Relaxed surfaces of PtPd2Ge (Pnma)

Miller indices refer to the conventional cell with roughly a = 5.7 Å, b = 7.8 Å, c = 5.5 Å. A slab's termination, or an adsorbate's site, needn't be the most stable one. Unless it was free, the lattice is the bulk crystal's, which may come from another functional.

A (011) slab (8 Ge, 16 Pd and 8 Pt atoms), relaxed in r2SCAN:
32
Lattice="5.6384 0 0 0 9.5749 0 0 0 21.848" pbc="T T F"
Pd 1.111 0.884 7.315
Pd 1.708 5.671 7.315
Ge 0.405 3.35 7.482
Ge 2.414 8.137 7.482
Pd 3.905 0.494 7.665
Pd 4.553 5.282 7.665
Pt 2.821 3.123 7.797
Pt 5.637 7.911 7.797
Pt 5.571 1.974 9.479
Pt 2.886 6.761 9.479
Ge 3.163 1.73 9.759
Pd 1.124 4.556 9.772
Ge 5.295 6.518 9.759
Pd 1.695 9.344 9.772
Pd 3.941 4.205 10.255
Pd 4.517 8.993 10.255
Pd 1.698 2.389 11.593
Pd 1.122 7.176 11.593
Ge 0.343 0.077 12.089
Pd 4.514 2.038 12.076
Ge 2.476 4.864 12.089
Pd 3.943 6.825 12.076
Pt 0.067 4.62 12.369
Pt 2.752 9.408 12.369
Pt 2.817 3.471 14.051
Pt 0.002 8.258 14.051
Pd 1.085 1.313 14.183
Pd 1.734 6.1 14.183
Ge 5.233 3.244 14.366
Ge 3.225 8.032 14.366
Pd 3.93 0.923 14.533
Pd 4.528 5.71 14.533

A (011) slab with H added as an adsorbate (16 Ge, 1 H, 32 Pd and 16 Pt atoms), relaxed in r2SCAN with the first 32 atoms held:
65
Lattice="5.6384 9.5749 0 -5.6384 9.5749 0 0 0 21.848" pbc="T T F"
Pd 1.708 5.671 6.065
Pd -4.528 10.459 6.065
Pd 1.111 10.459 6.065
Pd 1.708 15.246 6.065
Ge 0.405 3.35 6.232
Ge -3.225 8.137 6.232
Ge 2.414 8.137 6.232
Ge 0.405 12.925 6.232
Pd -1.085 5.282 6.415
Pd -1.734 10.069 6.415
Pd 3.905 10.069 6.415
Pd -1.085 14.857 6.415
Pt -0.002 7.911 6.547
Pt -2.817 12.698 6.547
Pt 2.821 12.698 6.547
Pt -0.002 17.486 6.547
Pt -0.067 1.974 8.229
Pt -2.752 6.761 8.229
Pt 2.886 6.761 8.229
Pt -0.067 11.549 8.229
Pd 1.124 4.556 8.522
Ge -0.343 6.518 8.509
Pd -3.943 9.344 8.522
Pd 1.695 9.344 8.522
Ge -2.476 11.305 8.509
Ge 3.163 11.305 8.509
Pd 1.124 14.131 8.522
Ge -0.343 16.092 8.509
Pd -1.698 4.205 9.005
Pd -1.122 8.993 9.005
Pd 4.517 8.993 9.005
Pd -1.698 13.78 9.005
Pd 1.126 7.185 10.345
Pd -3.949 11.949 10.348
Pd 1.71 11.989 10.362
Pd 1.127 16.746 10.353
Pd -1.121 2.049 10.827
Ge 2.487 4.87 10.84
Pd -1.687 6.826 10.819
Pd 3.942 6.836 10.83
Ge -5.296 9.639 10.844
Ge 0.341 9.675 10.837
Pd -1.137 11.628 10.824
Ge 2.47 14.436 10.854
Pt 0.078 4.636 11.108
Pt -2.878 9.399 11.116
Pt 2.748 9.423 11.116
Pt 0.06 14.201 11.119
Pt 0.046 8.277 12.802
Pt -2.897 13.04 12.813
Pt 2.922 13.046 12.845
Pt -0.026 17.799 12.799
Pd 1.727 6.099 12.944
Pd 1.101 10.927 12.931
Pd -4.532 10.804 12.952
Pd 1.738 15.699 12.962
Ge -0.265 3.238 13.091
Ge -2.364 8.043 13.118
Ge 3.19 8.044 13.118
Ge -0.471 12.81 13.104
Pd -1.086 5.745 13.321
Pd -1.7 10.505 13.278
Pd 3.953 10.483 13.273
Pd -1.138 15.261 13.284
H -2.843 4.837 13.864

A (011) slab with H added as an adsorbate (16 Ge, 1 H, 32 Pd and 16 Pt atoms), relaxed in r2SCAN with the first 32 atoms held:
65
Lattice="5.6384 9.5749 0 -5.6384 9.5749 0 0 0 21.848" pbc="T T F"
Pd 1.708 5.671 6.065
Pd -4.528 10.459 6.065
Pd 1.111 10.459 6.065
Pd 1.708 15.246 6.065
Ge 0.405 3.35 6.232
Ge -3.225 8.137 6.232
Ge 2.414 8.137 6.232
Ge 0.405 12.925 6.232
Pd -1.085 5.282 6.415
Pd -1.734 10.069 6.415
Pd 3.905 10.069 6.415
Pd -1.085 14.857 6.415
Pt -0.002 7.911 6.547
Pt -2.817 12.698 6.547
Pt 2.821 12.698 6.547
Pt -0.002 17.486 6.547
Pt -0.067 1.974 8.229
Pt -2.752 6.761 8.229
Pt 2.886 6.761 8.229
Pt -0.067 11.549 8.229
Pd 1.124 4.556 8.522
Ge -0.343 6.518 8.509
Pd -3.943 9.344 8.522
Pd 1.695 9.344 8.522
Ge -2.476 11.305 8.509
Ge 3.163 11.305 8.509
Pd 1.124 14.131 8.522
Ge -0.343 16.092 8.509
Pd -1.698 4.205 9.005
Pd -1.122 8.993 9.005
Pd 4.517 8.993 9.005
Pd -1.698 13.78 9.005
Pd 1.128 7.164 10.345
Pd 1.696 11.959 10.345
Pd 1.124 16.77 10.341
Pd -3.92 11.987 10.352
Pd -1.124 2.06 10.835
Pd -1.688 6.836 10.822
Pd 3.941 6.83 10.815
Ge 0.334 9.641 10.84
Ge -5.289 9.68 10.813
Pd -1.109 11.617 10.842
Ge 2.481 14.457 10.832
Ge 2.49 4.844 10.874
Pt 0.077 4.623 11.131
Pt -2.888 9.421 11.126
Pt 2.752 9.406 11.111
Pt 0.068 14.214 11.105
Pt 0.015 8.238 12.805
Pt 2.683 13.068 12.824
Pt 0.005 17.886 12.785
Pd 1.758 6.09 12.942
Pd -4.598 10.958 12.949
Pt -2.636 13.086 12.892
Pd 1.719 15.714 12.936
Pd 1.087 10.817 12.95
Ge -0.53 3.264 13.118
Ge -2.399 8.027 13.114
Ge 3.232 8.045 13.115
Ge -0.186 12.881 13.143
Pd -1.128 5.703 13.281
Pd -1.668 10.441 13.331
Pd 3.895 10.524 13.279
Pd -1.078 15.345 13.274
H -3.053 11.561 13.706

A (011) slab with S added as an adsorbate (16 Ge, 32 Pd, 16 Pt and 1 S atoms), relaxed in r2SCAN with the first 32 atoms held:
65
Lattice="5.6384 9.5749 0 -5.6384 9.5749 0 0 0 21.848" pbc="T T F"
Pd 1.708 5.671 6.065
Pd -4.528 10.459 6.065
Pd 1.111 10.459 6.065
Pd 1.708 15.246 6.065
Ge 0.405 3.35 6.232
Ge -3.225 8.137 6.232
Ge 2.414 8.137 6.232
Ge 0.405 12.925 6.232
Pd -1.085 5.282 6.415
Pd -1.734 10.069 6.415
Pd 3.905 10.069 6.415
Pd -1.085 14.857 6.415
Pt -0.002 7.911 6.547
Pt -2.817 12.698 6.547
Pt 2.821 12.698 6.547
Pt -0.002 17.486 6.547
Pt -0.067 1.974 8.229
Pt -2.752 6.761 8.229
Pt 2.886 6.761 8.229
Pt -0.067 11.549 8.229
Pd 1.124 4.556 8.522
Ge -0.343 6.518 8.509
Pd -3.943 9.344 8.522
Pd 1.695 9.344 8.522
Ge -2.476 11.305 8.509
Ge 3.163 11.305 8.509
Pd 1.124 14.131 8.522
Ge -0.343 16.092 8.509
Pd -1.698 4.205 9.005
Pd -1.122 8.993 9.005
Pd 4.517 8.993 9.005
Pd -1.698 13.78 9.005
Pd 1.134 7.201 10.338
Pd 1.113 16.755 10.342
Pd -3.881 12.007 10.376
Pd 1.701 11.986 10.35
Pd -1.691 6.836 10.827
Pd 3.919 6.858 10.822
Ge 0.363 9.644 10.839
Ge -5.275 9.711 10.767
Pd -1.109 11.564 10.821
Ge 2.43 14.483 10.779
Pd -1.09 2.108 10.853
Ge 2.581 4.786 10.976
Pt 0.146 4.676 11.096
Pt 2.776 9.453 11.113
Pt -0.022 14.213 11.117
Pt -2.894 9.402 11.164
Pt 0.099 8.229 12.79
Pt 2.807 13.084 12.784
Pt 0.115 17.96 12.771
Pd 1.855 6.133 12.928
Pt -2.058 13.094 12.901
Pd 1.742 15.682 12.939
Pd 1.091 10.892 12.955
Pd -4.55 11.021 12.979
Ge -0.416 3.323 13.081
Ge -2.327 7.964 13.129
Ge 3.313 8.119 13.133
Pd -1.072 5.716 13.273
Pd 3.939 10.547 13.282
Pd -0.988 15.544 13.337
Pd -1.602 10.3 13.393
Ge 0.38 13.248 13.352
S -2.986 11.789 14.48

A (011) slab with S added as an adsorbate (16 Ge, 32 Pd, 16 Pt and 1 S atoms), relaxed in r2SCAN with the first 32 atoms held:
65
Lattice="5.6384 9.5749 0 -5.6384 9.5749 0 0 0 21.848" pbc="T T F"
Pd 1.708 5.671 6.065
Pd -4.528 10.459 6.065
Pd 1.111 10.459 6.065
Pd 1.708 15.246 6.065
Ge 0.405 3.35 6.232
Ge -3.225 8.137 6.232
Ge 2.414 8.137 6.232
Ge 0.405 12.925 6.232
Pd -1.085 5.282 6.415
Pd -1.734 10.069 6.415
Pd 3.905 10.069 6.415
Pd -1.085 14.857 6.415
Pt -0.002 7.911 6.547
Pt -2.817 12.698 6.547
Pt 2.821 12.698 6.547
Pt -0.002 17.486 6.547
Pt -0.067 1.974 8.229
Pt -2.752 6.761 8.229
Pt 2.886 6.761 8.229
Pt -0.067 11.549 8.229
Pd 1.124 4.556 8.522
Ge -0.343 6.518 8.509
Pd -3.943 9.344 8.522
Pd 1.695 9.344 8.522
Ge -2.476 11.305 8.509
Ge 3.163 11.305 8.509
Pd 1.124 14.131 8.522
Ge -0.343 16.092 8.509
Pd -1.698 4.205 9.005
Pd -1.122 8.993 9.005
Pd 4.517 8.993 9.005
Pd -1.698 13.78 9.005
Pd 1.145 7.183 10.347
Pd 1.688 11.931 10.337
Pd 1.105 16.761 10.349
Pd -3.936 11.981 10.357
Pd -1.146 2.114 10.842
Pd 3.949 6.777 10.807
Pd -1.687 6.879 10.824
Ge 0.37 9.616 10.843
Ge -5.323 9.726 10.821
Pd -1.12 11.595 10.831
Ge 2.494 14.512 10.831
Ge 2.507 4.82 10.879
Pt 0.055 4.662 11.04
Pt -2.913 9.422 11.118
Pt 2.818 9.391 11.138
Pt 0.093 14.146 11.175
Pt -0.028 8.154 12.8
Pt -0.151 17.908 12.752
Pt -2.689 13.004 12.868
Pt 2.318 13.141 12.865
Pd 1.656 5.997 12.979
Pd 1.086 10.668 12.98
Pd -4.564 10.876 12.952
Pd 1.604 15.85 12.958
Ge 3.108 8.007 13.141
Ge -2.434 8.051 13.135
Ge 0.434 3.632 13.21
Pd -1.288 5.596 13.248
Ge -0.235 12.751 13.197
Pd -1.683 10.443 13.288
Pd 3.915 10.618 13.322
Pd -1.172 15.31 13.281
S -1.662 3.155 14.369

A (011) slab (16 Ge, 32 Pd and 16 Pt atoms), relaxed in r2SCAN with the first 32 atoms held:
64
Lattice="5.6384 9.5749 0 -5.6384 9.5749 0 0 0 21.848" pbc="T T F"
Pd 1.708 5.671 6.065
Pd -4.528 10.459 6.065
Pd 1.111 10.459 6.065
Pd 1.708 15.246 6.065
Ge 0.405 3.35 6.232
Ge -3.225 8.137 6.232
Ge 2.414 8.137 6.232
Ge 0.405 12.925 6.232
Pd -1.085 5.282 6.415
Pd -1.734 10.069 6.415
Pd 3.905 10.069 6.415
Pd -1.085 14.857 6.415
Pt -0.002 7.911 6.547
Pt -2.817 12.698 6.547
Pt 2.821 12.698 6.547
Pt -0.002 17.486 6.547
Pt -0.067 1.974 8.229
Pt -2.752 6.761 8.229
Pt 2.886 6.761 8.229
Pt -0.067 11.549 8.229
Pd 1.124 4.556 8.522
Ge -0.343 6.518 8.509
Pd -3.943 9.344 8.522
Pd 1.695 9.344 8.522
Ge -2.476 11.305 8.509
Ge 3.163 11.305 8.509
Pd 1.124 14.131 8.522
Ge -0.343 16.092 8.509
Pd -1.698 4.205 9.005
Pd -1.122 8.993 9.005
Pd 4.517 8.993 9.005
Pd -1.698 13.78 9.005
Pd 1.123 7.177 10.345
Pd -3.941 11.965 10.344
Pd 1.696 11.964 10.345
Pd 1.122 16.753 10.345
Pd -1.126 2.043 10.828
Ge 2.477 4.866 10.839
Pd -1.694 6.829 10.826
Pd 3.944 6.827 10.826
Ge -5.296 9.657 10.838
Ge 0.342 9.656 10.838
Pd -1.125 11.616 10.827
Ge 2.478 14.443 10.839
Pt 0.069 4.622 11.122
Pt -2.888 9.411 11.122
Pt 2.751 9.409 11.12
Pt 0.069 14.197 11.122
Pt 0.006 8.258 12.799
Pt -2.822 13.046 12.802
Pt 2.805 13.048 12.803
Pt 0.003 17.836 12.8
Pd 1.736 6.098 12.936
Pd -4.557 10.891 12.935
Pd 1.082 10.886 12.938
Pd 1.734 15.679 12.935
Ge -0.417 3.244 13.116
Ge -2.409 8.033 13.116
Ge 3.227 8.03 13.114
Ge -0.407 12.819 13.117
Pd -1.111 5.71 13.283
Pd -1.711 10.496 13.286
Pd 3.926 10.498 13.285
Pd -1.109 15.284 13.285
